Relaxed crystal structures

Y7ZnS5 (Cmcm), relaxed in r2SCAN:
{"group": "Cmcm", "cell": {"a": 3.911, "b": 12.888, "c": 23.423}, "sites": [["Y", "4c", 0, 0.4705, 0.25], ["Y", "8f", 0, 0.0909, 0.6101], ["Y", "8f", 0, 0.1814, 0.1756], ["Y", "8f", 0, 0.3635, 0.5362], ["Zn", "4c", 0, 0.797, 0.25], ["S", "4a", 0, 0, 0], ["S", "8f", 0, 0.274, 0.0706], ["S", "8f", 0, 0.4539, 0.6405]]}

Ba2La3ZnS4 (I4/mmm), relaxed in r2SCAN:
{"group": "I4/mmm", "cell": {"a": 4.352, "c": 30.969}, "sites": [["Zn", "2a", 0, 0, 0], ["La", "2b", 0, 0, 0.5], ["La", "4e", 0, 0, 0.0987], ["S", "4e", 0, 0, 0.1946], ["Ba", "4e", 0, 0, 0.3012], ["S", "4e", 0, 0, 0.4018]]}

BaLa5ZnS5 (P4/nmm), relaxed in r2SCAN:
{"group": "P4/nmm", "origin": 1, "cell": {"a": 6.024, "c": 18.117}, "sites": [["Ba", "2a", 0, 0, 0], ["S", "2c", 0, 0.5, 0.9969], ["S", "4f", 0, 0, 0.1715], ["La", "4f", 0, 0, 0.3363], ["S", "2b", 0, 0, 0.5], ["La", "2c", 0, 0.5, 0.1677], ["Zn", "2c", 0, 0.5, 0.3352], ["La", "2c", 0, 0.5, 0.505], ["S", "2c", 0, 0.5, 0.6664], ["La", "2c", 0, 0.5, 0.8271]]}

SrY5ZnS5 (P4/nmm), relaxed in r2SCAN:
{"group": "P4/nmm", "origin": 1, "cell": {"a": 5.663, "c": 16.982}, "sites": [["Sr", "2a", 0, 0, 0], ["S", "2c", 0, 0.5, 0.9974], ["S", "4f", 0, 0, 0.1706], ["Y", "4f", 0, 0, 0.3365], ["S", "2b", 0, 0, 0.5], ["Y", "2c", 0, 0.5, 0.1709], ["Zn", "2c", 0, 0.5, 0.3356], ["Y", "2c", 0, 0.5, 0.5029], ["S", "2c", 0, 0.5, 0.6651], ["Y", "2c", 0, 0.5, 0.8262]]}

Y6ZnS5 (P4/nmm), no spin, relaxed in r2SCAN:
{"group": "P4/nmm", "origin": 1, "cell": {"a": 5.583, "c": 16.751}, "sites": [["Y", "2a", 0, 0, 0], ["S", "2c", 0, 0.5, 0.9991], ["S", "4f", 0, 0, 0.1638], ["Y", "4f", 0, 0, 0.3327], ["S", "2b", 0, 0, 0.5], ["Y", "2c", 0, 0.5, 0.1662], ["Zn", "2c", 0, 0.5, 0.3333], ["Y", "2c", 0, 0.5, 0.5028], ["S", "2c", 0, 0.5, 0.6672], ["Y", "2c", 0, 0.5, 0.8308]]}

SrY11Zn2S10 (P4/nmm), relaxed in r2SCAN:
{"group": "P4/nmm", "origin": 1, "cell": {"a": 5.623, "c": 33.695}, "sites": [["S", "2a", 0, 0, 0], ["Y", "4f", 0, 0, 0.086], ["S", "4f", 0, 0, 0.1669], ["Y", "4f", 0, 0, 0.2505], ["S", "4f", 0, 0, 0.3336], ["Y", "4f", 0, 0, 0.4168], ["S", "2b", 0, 0, 0.5], ["Sr", "2c", 0, 0.5, 0.9996], ["S", "2c", 0, 0.5, 0.0862], ["Y", "2c", 0, 0.5, 0.168], ["Zn", "2c", 0, 0.5, 0.2514], ["Y", "2c", 0, 0.5, 0.3352], ["S", "2c", 0, 0.5, 0.4169], ["Y", "2c", 0, 0.5, 0.499], ["Zn", "2c", 0, 0.5, 0.5832], ["Y", "2c", 0, 0.5, 0.6673], ["S", "2c", 0, 0.5, 0.7495], ["Y", "2c", 0, 0.5, 0.8307], ["S", "2c", 0, 0.5, 0.9132]]}

BaSrY26Zn5S23 (P4/mmm), relaxed in r2SCAN:
{"group": "P4/mmm", "cell": {"a": 5.643, "c": 39.368}, "sites": [["Sr", "1a", 0, 0, 0], ["Ba", "1c", 0.5, 0.5, 0], ["S", "2f", 0, 0.5, 0], ["Y", "4i", 0, 0.5, 0.0743], ["S", "4i", 0, 0.5, 0.1438], ["Y", "4i", 0, 0.5, 0.2156], ["S", "4i", 0, 0.5, 0.2867], ["Y", "4i", 0, 0.5, 0.3578], ["S", "4i", 0, 0.5, 0.429], ["Y", "2e", 0, 0.5, 0.5], ["S", "2g", 0, 0, 0.0745], ["Y", "2g", 0, 0, 0.1447], ["Zn", "2g", 0, 0, 0.2161], ["Y", "2g", 0, 0, 0.2878], ["S", "2g", 0, 0, 0.3578], ["Y", "2g", 0, 0, 0.428], ["Zn", "1b", 0, 0, 0.5], ["S", "2h", 0.5, 0.5, 0.0768], ["Y", "2h", 0.5, 0.5, 0.1465], ["S", "2h", 0.5, 0.5, 0.2158], ["Y", "2h", 0.5, 0.5, 0.286], ["Zn", "2h", 0.5, 0.5, 0.3579], ["Y", "2h", 0.5, 0.5, 0.4297], ["S", "1d", 0.5, 0.5, 0.5]]}

SrY11Zn2Se10 (P4/nmm), relaxed in r2SCAN:
{"group": "P4/nmm", "origin": 1, "cell": {"a": 5.819, "c": 34.885}, "sites": [["Se", "2a", 0, 0, 0], ["Y", "4f", 0, 0, 0.0862], ["Se", "4f", 0, 0, 0.1675], ["Y", "4f", 0, 0, 0.2511], ["Se", "4f", 0, 0, 0.3341], ["Y", "4f", 0, 0, 0.4171], ["Se", "2b", 0, 0, 0.5], ["Sr", "2c", 0, 0.5, -0.0001], ["Se", "2c", 0, 0.5, 0.0873], ["Y", "2c", 0, 0.5, 0.171], ["Zn", "2c", 0, 0.5, 0.252], ["Y", "2c", 0, 0.5, 0.3338], ["Se", "2c", 0, 0.5, 0.4171], ["Y", "2c", 0, 0.5, 0.501], ["Zn", "2c", 0, 0.5, 0.5828], ["Y", "2c", 0, 0.5, 0.6642], ["Se", "2c", 0, 0.5, 0.7478], ["Y", "2c", 0, 0.5, 0.8299], ["Se", "2c", 0, 0.5, 0.9131]]}

SrLa2Y9Zn2S10 (P4/nmm), relaxed in r2SCAN:
{"group": "P4/nmm", "origin": 1, "cell": {"a": 5.696, "c": 34.077}, "sites": [["S", "2a", 0, 0, 0], ["La", "4f", 0, 0, 0.0887], ["S", "4f", 0, 0, 0.1732], ["Y", "4f", 0, 0, 0.2545], ["S", "4f", 0, 0, 0.3363], ["Y", "4f", 0, 0, 0.4181], ["S", "2b", 0, 0, 0.5], ["Sr", "2c", 0, 0.5, 0.9998], ["S", "2c", 0, 0.5, 0.0888], ["Y", "2c", 0, 0.5, 0.1713], ["Zn", "2c", 0, 0.5, 0.2547], ["Y", "2c", 0, 0.5, 0.3373], ["S", "2c", 0, 0.5, 0.418], ["Y", "2c", 0, 0.5, 0.4991], ["Zn", "2c", 0, 0.5, 0.582], ["Y", "2c", 0, 0.5, 0.6651], ["S", "2c", 0, 0.5, 0.7465], ["Y", "2c", 0, 0.5, 0.8272], ["S", "2c", 0, 0.5, 0.9107]]}

SrLu2Y9Zn2S10 (P4/nmm), relaxed in r2SCAN:
{"group": "P4/nmm", "origin": 1, "cell": {"a": 5.597, "c": 33.537}, "sites": [["S", "2a", 0, 0, 0], ["Lu", "4f", 0, 0, 0.0847], ["S", "4f", 0, 0, 0.1638], ["Y", "4f", 0, 0, 0.2488], ["S", "4f", 0, 0, 0.3325], ["Y", "4f", 0, 0, 0.4163], ["S", "2b", 0, 0, 0.5], ["Sr", "2c", 0, 0.5, 0.9996], ["S", "2c", 0, 0.5, 0.0852], ["Y", "2c", 0, 0.5, 0.1668], ["Zn", "2c", 0, 0.5, 0.25], ["Y", "2c", 0, 0.5, 0.3344], ["S", "2c", 0, 0.5, 0.4164], ["Y", "2c", 0, 0.5, 0.499], ["Zn", "2c", 0, 0.5, 0.5836], ["Y", "2c", 0, 0.5, 0.6682], ["S", "2c", 0, 0.5, 0.7505], ["Y", "2c", 0, 0.5, 0.8318], ["S", "2c", 0, 0.5, 0.9141]]}

CaZn2Sc11S10 (P4/nmm), relaxed in r2SCAN:
{"group": "P4/nmm", "origin": 1, "cell": {"a": 5.296, "c": 31.636}, "sites": [["S", "2a", 0, 0, 0], ["Sc", "4f", 0, 0, 0.0874], ["S", "4f", 0, 0, 0.1683], ["Sc", "4f", 0, 0, 0.2514], ["S", "4f", 0, 0, 0.3342], ["Sc", "4f", 0, 0, 0.4171], ["S", "2b", 0, 0, 0.5], ["Ca", "2c", 0, 0.5, 0.9997], ["S", "2c", 0, 0.5, 0.0868], ["Sc", "2c", 0, 0.5, 0.1681], ["Zn", "2c", 0, 0.5, 0.2519], ["Sc", "2c", 0, 0.5, 0.3358], ["S", "2c", 0, 0.5, 0.4171], ["Sc", "2c", 0, 0.5, 0.4989], ["Zn", "2c", 0, 0.5, 0.5829], ["Sc", "2c", 0, 0.5, 0.667], ["S", "2c", 0, 0.5, 0.7489], ["Sc", "2c", 0, 0.5, 0.8303], ["S", "2c", 0, 0.5, 0.9127]]}

SrY11Zn2S10 (P21/m), relaxed in r2SCAN:
{"group": "P2_1/m", "cell": {"a": 6.891, "b": 11.957, "c": 13.757, "beta": 109.47}, "sites": [["Zn", "2e", 0.7579, 0.25, -0.0029], ["Zn", "2e", 0.7442, 0.25, 0.4996], ["S", "2e", 0.2424, 0.25, 0.2565], ["S", "2e", 0.2483, 0.25, 0.7501], ["Sr", "2e", 0.4969, 0.25, 0.1277], ["Y", "2e", 0.4992, 0.25, 0.6249], ["Y", "2e", -0.0048, 0.25, 0.3788], ["Y", "2e", -0.0008, 0.25, 0.8751], ["S", "4f", 0.7563, 0.5791, 0.004], ["S", "4f", 0.7514, 0.5844, 0.4995], ["S", "4f", 0.2516, 0.581, 0.2508], ["S", "4f", 0.2422, 0.5757, 0.7454], ["Y", "4f", 0.4968, 0.5843, 0.1247], ["Y", "4f", 0.4997, 0.5829, 0.6224], ["Y", "4f", 0.0063, 0.5862, 0.3774], ["Y", "4f", -0.0018, 0.5843, 0.8742]]}

SrY11Zn2S10 (C2/m), relaxed in r2SCAN:
{"group": "C2/m", "cell": {"a": 6.879, "b": 11.946, "c": 38.994, "beta": 90.12}, "sites": [["Sr", "2a", 0, 0, 0], ["Sr", "4g", 0, 0.3334, 0], ["S", "4i", 0.6649, 0, 0.0473], ["S", "8j", 0.6681, 0.3323, 0.0473], ["Y", "4i", 0.3317, 0, 0.0893], ["Y", "8j", 0.3352, 0.3344, 0.0893], ["Zn", "4i", -0.0002, 0, 0.1298], ["S", "8j", 0.0013, 0.3338, 0.1298], ["Y", "4i", 0.6691, 0, 0.1708], ["Y", "8j", 0.6677, 0.3338, 0.1707], ["S", "4i", 0.3351, 0, 0.2121], ["S", "8j", 0.3355, 0.3309, 0.2122], ["Y", "4i", 0.0006, 0, 0.2533], ["Y", "8j", 0.004, 0.3344, 0.2535], ["Zn", "4i", 0.6698, 0, 0.2943], ["S", "8j", 0.6701, 0.334, 0.2943], ["Y", "4i", 0.3388, 0, 0.3354], ["Y", "8j", 0.3363, 0.3342, 0.3353], ["S", "4i", 0.0034, 0, 0.3766], ["S", "8j", 0.004, 0.3311, 0.3765], ["Y", "4i", 0.669, 0, 0.4178], ["Y", "8j", 0.6714, 0.3335, 0.4179], ["Zn", "4i", 0.3397, 0, 0.4598], ["S", "8j", 0.3354, 0.3341, 0.4579], ["Y", "2c", 0, 0, 0.5], ["Y", "4h", 0, 0.3256, 0.5]]}
